Relaxed structures: P21/m Zn3Mo2O9(001) on P42/mnm MgSb2O6(001)

2 cells of Zn3Mo2O9(001) on 5 of MgSb2O6(001), with [1-10] along [120]; the film is strained by +3.7% and −4.8% in the plane and +0.2% along its normal. The learned potential PET-MAD placed the film on the substrate, for up to three pairs of terminations. DFT then relaxed up to 6 Å on each side of the interface, with the rest of the substrate held and the rest of the film rigid, and the same atoms of each slab alone.

The interface (20 Mg, 24 Mo, 228 O, 40 Sb and 36 Zn atoms), relaxed in r2SCAN+rVV10:
348
Lattice="4.6503 9.3006 0 -9.3006 4.6503 0 0 0 53.76" pbc="T T F"
O -5.927 3.37 7.214
O -1.277 3.37 7.214
O -8.02 5.928 7.218
O -3.37 5.928 7.218
O 1.28 5.928 7.218
O -5.927 8.02 7.214
O -1.277 8.02 7.214
O 3.373 8.02 7.214
O -3.37 10.578 7.218
O 1.28 10.578 7.218
Sb 0 0 7.654
Sb -4.65 4.65 7.654
Sb 0 4.65 7.654
Sb -4.65 9.3 7.654
Sb 0 9.3 7.654
Mg -2.326 2.324 8.828
Mg -6.976 6.974 8.828
Mg -2.326 6.974 8.828
Mg 2.325 6.974 8.828
Mg -2.326 11.624 8.828
O -0.915 0.913 9.13
O -3.736 3.735 9.129
O 0.914 3.735 9.129
O -5.565 5.564 9.13
O -0.915 5.564 9.13
O -3.736 8.385 9.129
O 0.914 8.385 9.129
O -5.565 10.214 9.13
O -0.915 10.214 9.13
O -3.736 13.035 9.129
O -6.056 3.246 10.626
O -1.405 3.246 10.626
O -7.896 6.054 10.627
O -3.246 6.054 10.627
O 1.405 6.054 10.627
O -6.056 7.896 10.626
O -1.405 7.896 10.626
O 3.245 7.897 10.626
O -3.246 10.704 10.627
O 1.405 10.704 10.627
Sb -9.299 4.649 10.666
Sb -4.649 4.649 10.666
Sb 0.001 4.649 10.666
Sb -4.649 9.299 10.666
Sb 0.001 9.299 10.666
O -0.921 0.924 12.131
Sb -2.325 2.325 12.125
O -3.727 3.727 12.132
O 0.923 3.727 12.132
O -5.572 5.574 12.131
O -0.921 5.574 12.131
Sb -6.975 6.975 12.125
Sb -2.325 6.975 12.125
Sb 2.326 6.975 12.125
O -3.727 8.378 12.132
O 0.923 8.378 12.132
O -5.572 10.225 12.131
O -0.921 10.225 12.131
Sb -2.325 11.625 12.125
O -3.727 13.028 12.132
Mg 0 0 13.694
O -6.087 3.213 13.694
O -1.437 3.213 13.694
Mg -4.65 4.65 13.694
Mg 0 4.65 13.694
O -7.864 6.087 13.694
O -3.213 6.087 13.694
O 1.437 6.087 13.694
O -6.087 7.864 13.694
O -1.437 7.864 13.694
O 3.213 7.864 13.694
Mg -4.65 9.301 13.694
Mg 0 9.301 13.694
O -3.213 10.737 13.694
O 1.437 10.737 13.694
Sb -2.325 2.325 15.244
Sb -6.975 6.975 15.244
Sb -2.325 6.975 15.244
Sb 2.325 6.975 15.244
Sb -2.325 11.626 15.244
O -0.921 0.921 15.279
O -3.729 3.729 15.279
O 0.921 3.729 15.279
O -5.571 5.571 15.279
O -0.921 5.571 15.279
O -3.729 8.38 15.279
O 0.921 8.38 15.279
O -5.571 10.221 15.279
O -0.921 10.221 15.279
O -3.729 13.03 15.279
O -6.055 3.246 16.735
O -1.404 3.246 16.735
O -7.896 6.055 16.735
O -3.246 6.055 16.735
O 1.404 6.055 16.735
O -6.055 7.896 16.735
O -1.404 7.896 16.735
O 3.246 7.896 16.735
O -3.246 10.705 16.735
O 1.404 10.705 16.735
Sb 0 0 16.77
Sb -4.65 4.65 16.77
Sb 0 4.65 16.77
Sb -4.65 9.301 16.77
Sb 0 9.301 16.77
O -0.888 0.888 18.321
Mg -2.325 2.325 18.321
O -3.762 3.762 18.321
O 0.888 3.762 18.321
O -5.539 5.539 18.321
O -0.888 5.539 18.321
Mg -6.975 6.975 18.321
Mg -2.325 6.975 18.321
Mg 2.325 6.975 18.321
O -3.762 8.412 18.321
O 0.888 8.412 18.321
O -5.539 10.189 18.321
O -0.888 10.189 18.321
Mg -2.325 11.626 18.321
O -3.762 13.063 18.321
O -6.043 3.241 19.892
O -1.407 3.248 19.919
Sb -4.648 4.642 19.875
Sb -0.002 4.647 19.886
O -3.246 6.045 19.881
O -7.918 6.052 19.874
O 1.397 6.05 19.901
O -6.049 7.909 19.87
O -1.392 7.908 19.874
O 3.234 7.899 19.904
Sb -4.642 9.313 19.869
Sb 0.01 9.314 19.891
Sb 4.637 9.293 19.888
O -3.238 10.705 19.891
O 1.412 10.708 19.927
O -5.594 5.561 21.342
Sb -6.977 6.979 21.313
Sb -2.318 6.989 21.326
O -3.731 8.381 21.349
O -0.94 0.905 21.394
Sb -2.315 2.329 21.418
O -3.731 3.722 21.382
O 0.917 3.716 21.373
O -0.922 5.581 21.376
Sb 2.316 6.971 21.383
O 0.909 8.372 21.394
O -5.565 10.228 21.352
O -0.913 10.221 21.386
Sb -2.314 11.627 21.368
O -3.734 13.023 21.369
O -7.942 6.032 22.836
O -3.293 6.055 22.821
O -6.067 3.269 22.909
O 1.496 5.984 22.895
O -6.065 7.804 22.883
O -1.476 7.842 22.9
O 3.182 7.87 22.941
O -3.218 10.774 22.905
O -1.418 3.251 22.952
Mg -4.641 4.633 23.035
Mg -4.671 9.35 23.01
O 1.418 10.773 23.012
Mg -0.023 4.71 23.11
Mg 0.03 9.213 23.143
Mg 4.604 9.246 23.115
Sb -7.046 6.85 24.306
Sb -2.516 6.941 24.334
Sb -2.284 11.655 24.418
Sb -2.28 2.347 24.516
Sb 2.386 6.85 24.454
O -3.676 8.392 24.509
O -0.997 10.251 24.549
O 1.246 3.837 24.596
O -5.634 5.617 24.561
O -5.437 10.327 24.631
O -0.873 1.06 24.654
O -1.077 5.768 24.726
O 0.874 8 24.658
O -3.659 12.972 24.731
O -3.356 3.919 24.89
O -5.718 2.976 25.979
O -1.121 3.336 25.958
O -3.323 6.158 26.036
O 3.219 7.977 25.951
O 1.329 10.642 26.013
O 1.588 5.779 26.127
Zn -4.171 9.232 26.123
O -3.162 10.905 26.112
Zn -5.122 4.861 26.238
O -7.682 6.679 26.177
Zn 0.144 7.317 26.334
Zn -0.201 1.302 26.448
Mo 1.725 4.02 26.621
Mo -2.058 4.815 26.579
O -0.974 8.901 26.637
Mo -0.372 10.556 26.576
Mo -4.472 12.239 26.634
O -5.877 8.48 26.698
O -0.84 5.818 27.281
O -8.565 4.398 27.37
O -3.474 8.664 27.831
O -1.288 1.66 27.976
O -5.874 5.19 27.96
O -2.841 4.287 28.063
O 1 7.607 28.077
O -4.85 11.284 28.079
O 1.228 3.816 28.289
O -0.362 10.888 28.311
Mo -6.189 4.669 29.624
Mo -3.657 8.493 29.551
Mo -1.313 1.456 29.714
Mo 0.765 6.968 29.684
Zn -2.488 5.077 29.902
O -3.175 6.848 29.89
Zn -4.795 11.988 29.896
O -2.655 12.592 29.857
O -0.398 5.616 29.967
O 3.831 9.111 29.996
O -5.359 8.727 30.066
O -4.604 4.242 30.242
O 2.398 6.529 30.202
Zn -7.354 7.84 30.158
Zn -0.337 10.179 30.161
O -2.96 1.726 30.322
O -2.536 9.658 30.317
O -0.164 2.611 30.43
O -6.796 6.015 30.602
O 0.18 8.34 30.602
Zn -3.777 3.14 31.739
Zn -0.289 4.301 31.739
O -2.263 4.388 31.691
Zn -6.102 10.115 31.739
Zn -2.614 11.276 31.739
O -4.589 11.364 31.691
O 1.687 4.213 31.785
O -0.638 11.189 31.785
O -3.101 7.232 32.876
O 3.875 9.557 32.876
O -4.622 4.52 33.221
O 2.353 6.845 33.221
Zn -2.603 5.41 33.28
O -0.363 5.791 33.252
Zn -4.928 12.385 33.28
O -2.688 12.766 33.252
O -3.024 1.95 33.396
O -0.304 2.994 33.419
O -5.349 8.926 33.396
O -2.63 9.969 33.419
Zn -7.341 8.079 33.511
Zn -0.366 10.404 33.511
O -6.888 6.235 33.645
O 0.088 8.56 33.645
Mo -1.329 1.615 33.839
Mo -3.654 8.59 33.839
Mo -6.234 4.651 33.974
Mo 0.742 6.976 33.974
O -2.58 5.299 35.184
O -4.906 12.274 35.184
O 1.766 3.936 35.358
O -0.559 10.911 35.358
O -1.192 1.213 35.552
O -3.517 8.188 35.552
O -6.147 4.489 35.726
O 0.828 6.814 35.726
Mo -2.491 5.14 36.936
Mo -4.817 12.115 36.936
Mo -7.399 8.182 37.07
Mo -0.423 10.507 37.07
O -1.823 3.563 37.269
O -4.148 10.538 37.269
Zn -1.385 1.715 37.398
Zn -3.71 8.69 37.398
O 0.889 2.145 37.486
O -5.701 7.86 37.516
O -1.436 9.12 37.486
O 1.275 10.185 37.516
Zn -6.113 4.388 37.63
Zn 0.863 6.713 37.63
O -4.104 5.264 37.691
O -1.398 6.332 37.657
O 2.871 7.589 37.691
O -3.723 13.307 37.657
O 1.332 4.883 38.035
O -0.993 11.858 38.035
O -1.111 0.93 39.123
O -3.436 7.906 39.123
O -6.461 5.406 39.217
Zn -8.437 5.494 39.171
Zn -4.949 6.657 39.171
O 0.514 7.731 39.217
Zn -1.462 7.819 39.171
Zn 2.026 8.982 39.171
O -1.948 3.774 40.308
O -4.273 10.75 40.308
Zn -1.451 1.952 40.712
O 0.79 2.333 40.684
O -5.795 8.038 40.653
Zn -3.776 8.928 40.712
O -1.536 9.309 40.684
O 1.18 10.363 40.653
O -4.197 5.468 40.828
O 2.779 7.793 40.828
Zn -6.189 4.621 40.943
O -1.477 6.511 40.852
Zn 0.787 6.946 40.943
O -3.802 13.487 40.852
O 1.24 5.103 41.077
O -1.085 12.078 41.077
Mo -2.502 5.133 41.271
Mo -4.827 12.108 41.271
Mo -7.407 8.169 41.406
Mo -0.431 10.494 41.406
O -1.355 1.676 42.602
O -3.68 8.652 42.602
O -6.416 5.235 42.755
O 0.559 7.56 42.755
O -2.361 4.707 42.972
O -4.687 11.682 42.972
O -7.328 8.029 43.15
O -0.353 10.354 43.15
Mo -1.329 1.615 44.358
Mo -3.654 8.591 44.358
Mo -6.264 4.788 44.451
Mo 0.712 7.113 44.451
O -4.573 4.392 44.836
Zn -2.522 5.198 44.838
O -0.4 5.78 44.839
O 2.403 6.717 44.836
O -3.123 7.006 44.845
O 3.852 9.331 44.845
Zn -4.847 12.173 44.838
O -2.725 12.756 44.839
O -2.957 1.834 45.036
O -0.158 2.771 45.031
O -5.283 8.81 45.036
O -2.483 9.746 45.031
Zn -7.314 7.945 45.079
Zn -0.338 10.27 45.079
O -6.721 6.148 45.452
O 0.255 8.473 45.452
Zn -3.797 3.194 46.392
Zn -0.307 4.356 46.391
Zn -6.122 10.17 46.392
Zn -2.632 11.331 46.391
O -2.215 4.264 46.48
O 1.595 4.462 46.545
O -4.54 11.239 46.48
O -0.73 11.437 46.545

The strained slab of P21/m Zn3Mo2O9(001) alone (24 Mo, 108 O and 36 Zn atoms), relaxed in r2SCAN+rVV10:
168
Lattice="4.6503 9.3006 0 -9.3006 4.6503 0 0 0 34.56" pbc="T T F"
O -2.255 3.786 6.785
O -3.655 10.123 6.762
O -2.186 6.699 6.945
O -4.716 5.2 6.993
O 3.293 7.109 7.121
O -0.741 8.835 7.136
O 0.506 2.338 7.199
O -6.305 8.353 7.168
O -0.678 11.736 7.225
O -3.447 12.967 7.243
O 0.549 5.238 7.31
Zn -2.784 8.56 7.259
O 1.79 10.267 7.308
Zn -1.342 2.153 7.466
Zn -6.308 4.182 7.464
Mo -3.034 5.173 7.502
Zn -0.188 6.94 7.47
Mo -4.409 11.501 7.644
Mo 1.432 3.752 7.83
Mo 0.109 10.3 7.823
O -3.471 8.338 9.044
O -6.351 4.987 9.231
O -2.847 5.056 9.236
O 0.533 7.434 9.207
O -1.544 2.363 9.387
O -4.408 11.204 9.414
O 1.56 3.669 9.607
O -0.06 10.364 9.563
O 3.903 9.204 10.694
Mo -3.625 8.545 10.788
Mo -1.309 1.56 10.933
Mo -6.249 4.618 10.94
Mo 0.684 6.951 10.896
Zn -4.855 12.042 11.112
Zn -2.591 5.17 11.194
O -0.412 5.585 11.245
O -4.557 4.21 11.349
O 2.372 6.584 11.305
O -2.665 12.563 11.324
O -3.149 6.993 11.415
Zn -7.272 7.861 11.405
O -5.293 8.821 11.366
O -2.467 9.738 11.43
Zn -0.3 10.154 11.472
O -2.877 1.608 11.759
O -0.128 2.535 11.807
O -6.798 6.013 11.847
O 0.177 8.338 11.847
O -2.266 4.385 12.936
O -4.591 11.361 12.936
Zn -3.779 3.137 12.984
O 1.684 4.211 13.03
Zn -0.292 4.298 12.984
Zn -6.104 10.112 12.984
O -0.641 11.186 13.03
Zn -2.617 11.274 12.984
O -3.103 7.229 14.121
O 3.872 9.555 14.121
O -4.625 4.518 14.466
Zn -2.606 5.407 14.525
O -0.365 5.788 14.497
O 2.351 6.843 14.466
Zn -4.931 12.383 14.525
O -2.69 12.764 14.497
O -3.027 1.948 14.641
O -5.352 8.923 14.641
O -0.307 2.991 14.664
O -2.632 9.966 14.664
Zn -7.344 8.076 14.756
Zn -0.368 10.401 14.756
O -6.89 6.233 14.89
O 0.086 8.558 14.89
Mo -1.331 1.612 15.084
Mo -3.657 8.588 15.084
Mo -6.236 4.649 15.218
Mo 0.739 6.974 15.218
O -2.583 5.296 16.429
O -4.908 12.272 16.429
O 1.764 3.933 16.603
O -0.561 10.909 16.603
O -1.194 1.211 16.797
O -3.52 8.186 16.797
O -6.15 4.486 16.971
O 0.826 6.811 16.971
Mo -2.494 5.137 18.181
Mo -4.819 12.113 18.181
Mo -7.401 8.18 18.315
Mo -0.426 10.505 18.315
O -1.825 3.56 18.514
O -4.15 10.536 18.514
Zn -1.387 1.712 18.643
Zn -3.712 8.688 18.643
O 0.887 2.142 18.732
O -1.438 9.118 18.732
O -5.703 7.858 18.761
O 1.272 10.183 18.761
Zn -6.115 4.385 18.875
O -4.106 5.261 18.936
O -1.4 6.329 18.902
Zn 0.86 6.71 18.875
O 2.869 7.587 18.936
O -3.725 13.304 18.902
O 1.33 4.88 19.28
O -0.995 11.856 19.28
O -1.113 0.928 20.369
Zn -8.44 5.491 20.416
Zn -4.952 6.655 20.416
Zn -1.464 7.816 20.416
O -3.438 7.903 20.369
Zn 2.024 8.98 20.416
O -6.464 5.403 20.462
O 0.512 7.729 20.462
O -1.951 3.772 21.553
O -4.276 10.747 21.553
O 0.787 2.331 21.929
O -5.797 8.035 21.898
O -1.538 9.306 21.929
O 1.178 10.36 21.898
Zn -1.453 1.95 21.957
Zn -3.778 8.925 21.957
O -4.199 5.466 22.073
O -1.479 6.509 22.096
O 2.776 7.791 22.073
O -3.804 13.484 22.096
Zn -6.191 4.619 22.188
Zn 0.784 6.944 22.188
O 1.238 5.1 22.322
O -1.087 12.075 22.322
Mo -2.504 5.13 22.516
Mo -4.829 12.105 22.516
Mo -7.409 8.166 22.651
Mo -0.434 10.492 22.651
O -1.357 1.674 23.847
O -3.682 8.649 23.847
O -6.418 5.232 24
O 0.557 7.558 24
O -2.364 4.704 24.217
O -4.689 11.679 24.217
O -7.33 8.026 24.395
O -0.355 10.351 24.395
Mo -1.331 1.613 25.603
Mo -3.656 8.588 25.603
Mo -6.266 4.785 25.696
Mo 0.709 7.11 25.696
O -4.575 4.389 26.081
Zn -2.524 5.195 26.083
O -0.402 5.778 26.084
O 2.4 6.715 26.081
O -3.126 7.003 26.089
O 3.85 9.328 26.089
Zn -4.849 12.171 26.083
O -2.727 12.753 26.084
O -2.96 1.832 26.282
O -0.16 2.768 26.276
Zn -7.316 7.942 26.324
O -5.285 8.807 26.282
O -2.485 9.744 26.276
Zn -0.341 10.268 26.324
O -6.723 6.145 26.697
O 0.252 8.47 26.697
Zn -3.799 3.192 27.637
Zn -0.309 4.353 27.636
Zn -6.124 10.167 27.637
Zn -2.634 11.329 27.636
O -2.218 4.261 27.724
O -4.543 11.237 27.724
O 1.593 4.459 27.79
O -0.733 11.434 27.79

The interface (20 Mg, 24 Mo, 228 O, 40 Sb and 36 Zn atoms), relaxed in r2SCAN+rVV10:
348
Lattice="4.6503 9.3006 0 -9.3006 4.6503 0 0 0 53.76" pbc="T T F"
O -5.927 3.37 6.841
O -1.277 3.37 6.841
O -8.02 5.928 6.844
O -3.37 5.928 6.844
O 1.28 5.928 6.844
O -5.927 8.02 6.841
O -1.277 8.02 6.841
O 3.373 8.02 6.841
O -3.37 10.578 6.844
O 1.28 10.578 6.844
Sb 0 0 7.28
Sb -4.65 4.65 7.28
Sb 0 4.65 7.28
Sb -4.65 9.3 7.28
Sb 0 9.3 7.28
Mg -2.326 2.324 8.455
Mg -6.976 6.974 8.455
Mg -2.326 6.974 8.455
Mg 2.325 6.974 8.455
Mg -2.326 11.624 8.455
O -0.915 0.913 8.756
O -3.736 3.735 8.756
O 0.914 3.735 8.756
O -5.565 5.564 8.756
O -0.915 5.564 8.756
O -3.736 8.385 8.756
O 0.914 8.385 8.756
O -5.565 10.214 8.756
O -0.915 10.214 8.756
O -3.736 13.035 8.756
O -6.056 3.246 10.252
O -1.405 3.246 10.252
Sb -9.299 4.649 10.292
Sb -4.649 4.649 10.292
Sb 0.001 4.649 10.292
O -7.896 6.054 10.253
O -3.246 6.054 10.253
O 1.405 6.054 10.253
O -6.056 7.896 10.252
O -1.405 7.896 10.252
O 3.245 7.897 10.252
Sb -4.649 9.299 10.292
Sb 0.001 9.299 10.292
O -3.246 10.704 10.253
O 1.405 10.704 10.253
O -0.921 0.924 11.757
Sb -2.325 2.325 11.751
O -3.727 3.727 11.758
O 0.923 3.727 11.758
O -5.572 5.574 11.757
O -0.921 5.574 11.757
Sb -6.975 6.975 11.751
Sb -2.325 6.975 11.751
Sb 2.326 6.975 11.751
O -3.727 8.378 11.758
O 0.923 8.378 11.758
O -5.572 10.225 11.757
O -0.921 10.225 11.757
Sb -2.325 11.625 11.751
O -3.727 13.028 11.758
Mg 0 0 13.32
O -6.087 3.213 13.32
O -1.437 3.213 13.32
Mg -4.65 4.65 13.32
Mg 0 4.65 13.32
O -7.864 6.087 13.32
O -3.213 6.087 13.32
O 1.437 6.087 13.32
O -6.087 7.864 13.32
O -1.437 7.864 13.32
O 3.213 7.864 13.32
Mg -4.65 9.301 13.32
Mg 0 9.301 13.32
O -3.213 10.737 13.32
O 1.437 10.737 13.32
O -0.921 0.921 14.906
Sb -2.325 2.325 14.871
O -3.729 3.729 14.906
O 0.921 3.729 14.906
O -5.571 5.571 14.906
O -0.921 5.571 14.906
Sb -6.975 6.975 14.871
Sb -2.325 6.975 14.871
Sb 2.325 6.975 14.871
O -3.729 8.38 14.906
O 0.921 8.38 14.906
O -5.571 10.221 14.906
O -0.921 10.221 14.906
Sb -2.325 11.626 14.871
O -3.729 13.03 14.906
Sb 0 0 16.397
O -6.055 3.246 16.362
O -1.404 3.246 16.362
Sb -4.65 4.65 16.397
Sb 0 4.65 16.397
O -7.896 6.055 16.362
O -3.246 6.055 16.362
O 1.404 6.055 16.362
O -6.055 7.896 16.362
O -1.404 7.896 16.362
O 3.246 7.896 16.362
Sb -4.65 9.301 16.397
Sb 0 9.301 16.397
O -3.246 10.705 16.362
O 1.404 10.705 16.362
O -0.888 0.888 17.947
Mg -2.325 2.325 17.947
O -3.762 3.762 17.947
O 0.888 3.762 17.947
O -5.539 5.539 17.947
O -0.888 5.539 17.947
Mg -6.975 6.975 17.947
Mg -2.325 6.975 17.947
Mg 2.325 6.975 17.947
O -3.762 8.412 17.947
O 0.888 8.412 17.947
O -5.539 10.189 17.947
O -0.888 10.189 17.947
Mg -2.325 11.626 17.947
O -3.762 13.063 17.947
O -6.03 3.227 19.509
O -1.407 3.272 19.504
Sb -9.292 4.657 19.497
Sb -4.655 4.65 19.512
Sb 0.01 4.66 19.52
O -3.241 6.036 19.518
O -7.908 6.076 19.536
O 1.391 6.071 19.522
O -6.053 7.893 19.53
O -1.404 7.898 19.512
O 3.248 7.908 19.529
Sb -4.658 9.297 19.497
Sb 0 9.295 19.52
O -3.249 10.696 19.518
O 1.403 10.694 19.508
O -0.912 0.933 20.978
Sb -2.322 2.334 20.95
O -3.749 3.701 21.015
O 0.929 3.768 21.021
O -5.601 5.546 20.997
O -0.918 5.589 21.032
Sb -6.979 6.995 21.028
Sb -2.325 6.98 20.973
Sb 2.316 6.985 21.001
O -3.749 8.361 20.978
O 0.894 8.362 21.025
O -5.6 10.216 20.971
O -0.927 10.198 21.021
Sb -2.303 11.614 20.977
O -3.678 13.043 20.962
O -1.388 3.175 22.497
O -3.313 6.014 22.463
O 3.33 7.901 22.483
O 1.427 10.628 22.477
O -3.308 10.722 22.47
O -6.09 3.139 22.575
Mg -9.174 4.66 22.599
O -7.832 6.106 22.571
O 1.479 6.155 22.604
O -6.092 7.878 22.576
O -1.553 7.902 22.565
Mg -4.726 9.303 22.615
Mg -4.766 4.631 22.733
Mg 0.011 4.738 22.818
Mg -0.036 9.231 22.871
Sb -2.182 2.054 23.91
Sb -2.631 6.977 23.973
Sb -2.496 11.522 24.027
Sb -6.971 6.995 24.149
Sb 2.523 7.101 24.057
O -0.707 0.936 24.193
O -3.748 8.484 24.198
O -5.689 10.192 24.237
O -3.545 13.101 24.202
O 0.954 3.72 24.343
O -5.575 5.646 24.321
O -1.051 5.929 24.37
O 1.093 8.284 24.436
O -3.239 3.549 24.478
O -1.018 10.436 24.508
O 3.474 7.957 25.566
O -3.416 10.742 25.58
O 1.67 10.671 25.591
O -7.944 6.195 25.737
O -5.93 7.842 25.718
O -3.09 6.291 25.751
Mo -8.967 4.636 25.988
Mo -4.834 9.376 25.99
Zn 0.581 3.809 26.247
Zn -4.99 5.946 26.251
O -1.028 8.172 26.29
O 0.569 5.892 26.423
Mo -1.175 6.421 26.449
Zn 1.878 8.855 26.388
Zn -1.789 9.967 26.447
Mo -3.088 3.099 26.503
O -1.502 3.935 26.558
O -4.623 3.973 26.654
O -3.125 13.086 26.932
O -5.907 10.253 27.039
O -3.687 8.686 27.063
O -0.766 0.604 27.151
O -3.21 2.054 27.887
O -1.755 6.182 28.029
O -1.239 10.901 28.035
Zn -6.043 3.686 28.07
O 1.233 3.935 28.074
O -5.655 5.756 28.126
Zn 1.659 6.029 28.093
O 1.416 8.138 28.121
Zn -6.888 7.153 28.383
Zn 0.181 9.623 28.543
O -3.925 10.122 29.374
O -1.51 3.128 29.497
O -7.148 3.585 29.739
Zn 0.199 3.954 29.729
O -8.15 6.334 29.749
O -1.202 8.693 29.738
O -4.326 3.715 29.848
O 2.651 6.058 29.845
Zn -2.137 10.696 29.75
Zn -4.757 5.757 29.899
O -0.059 5.979 29.868
O -5.687 7.926 29.867
Zn 2.178 8.238 29.955
O 4.011 8.775 30.037
O 1.243 10.179 30.152
Mo -2.979 2.623 30.296
O -3.021 6.476 30.27
Mo -5.304 9.598 30.296
Mo -8.351 4.725 30.431
Mo -1.376 7.05 30.431
O 0.298 3.739 31.641
O -2.027 10.714 31.641
O -5.304 5.73 31.815
O 1.672 8.055 31.815
O -2.575 2.755 32.009
O -4.9 9.73 32.009
O -8.169 4.753 32.183
O -1.194 7.079 32.183
Mo 0.479 3.763 33.394
Mo -1.846 10.739 33.394
Mo -4.899 5.864 33.527
Mo 2.076 8.189 33.527
O -7.159 8.825 33.726
O -0.183 11.15 33.726
Zn -3.092 2.607 33.856
O -4.397 7.506 33.944
Zn -5.417 9.583 33.856
O 2.578 9.831 33.944
O -3.623 4.698 33.973
O 3.352 7.024 33.973
O 0.182 2.173 34.114
Zn -8.067 4.786 34.087
O -0.588 4.979 34.148
Zn -1.092 7.111 34.087
O -2.143 9.149 34.114
O -2.913 11.954 34.148
O -6.322 5.509 34.492
O 0.654 7.834 34.492
Zn -1.046 1.332 35.628
O -2.3 2.859 35.581
Zn -2.21 4.819 35.628
Zn -3.371 8.308 35.628
O -4.626 9.835 35.581
Zn -4.535 11.794 35.628
O -2.116 6.779 35.675
O -4.441 13.755 35.675
O 1.897 4.148 36.765
O -0.428 11.123 36.765
O -3.821 4.667 37.11
O 3.154 6.992 37.11
O -4.607 7.473 37.142
O 2.368 9.798 37.142
Zn -3.322 2.518 37.169
Zn -5.647 9.493 37.169
O -0.009 2.129 37.309
O -0.807 4.93 37.285
O -2.335 9.104 37.309
O -3.132 11.906 37.285
Zn -8.3 4.707 37.401
Zn -1.325 7.032 37.401
O -6.553 5.45 37.535
O 0.423 7.775 37.535
Mo 0.479 3.776 37.728
Mo -1.846 10.751 37.728
Mo -4.893 5.878 37.863
Mo 2.082 8.203 37.863
O -3.219 2.566 39.073
O -5.544 9.542 39.073
O -8.822 4.557 39.247
O -1.846 6.882 39.247
O 0.882 3.907 39.441
O -1.443 10.883 39.441
O -4.712 5.906 39.615
O 2.264 8.231 39.615
Mo -3.039 2.591 40.826
Mo -5.364 9.566 40.826
Mo -8.417 4.691 40.959
Mo -1.442 7.016 40.959
O -1.376 3.002 41.158
Zn 0.397 3.754 41.236
O -3.701 9.977 41.158
Zn -1.928 10.729 41.236
O -7.084 3.588 41.352
O -0.109 5.914 41.352
O -7.958 6.351 41.354
O -0.982 8.676 41.354
Zn -4.628 5.909 41.524
O -5.646 7.967 41.54
Zn 2.347 8.234 41.524
O 1.33 10.292 41.54
O -4.138 3.773 41.574
O 2.838 6.098 41.574
O -2.843 6.574 41.938
O 4.132 8.899 41.938
O 1.155 4.006 42.965
O -1.17 10.981 42.965
O -5.65 5.6 43.132
Zn -6.948 7.09 43.13
O 1.326 7.925 43.132
Zn 0.027 9.415 43.13
Zn -5.827 3.64 43.16
Zn 1.148 5.965 43.16
Zn -0.293 3.479 44.045
Zn -2.618 10.454 44.045
O -2.047 2.948 44.067
O -4.372 9.923 44.067
O 0.718 1.599 44.269
O -0.649 5.674 44.267
O -1.607 8.575 44.269
O -2.974 12.649 44.267
Zn -4.778 5.906 44.798
Zn 2.197 8.231 44.798
O -4.671 3.712 44.923
O 2.304 6.037 44.923
O -5.999 7.718 44.907
O 0.977 10.043 44.907
Mo -3.333 2.509 45.219
Mo -8.512 4.66 45.152
Mo -1.537 6.985 45.152
Mo -5.658 9.485 45.219
O -3.185 6.436 45.585
O 3.79 8.761 45.585
O -7.625 4.954 46.559
O -0.649 7.279 46.559
O -2.737 2.706 46.781
O -5.062 9.681 46.781
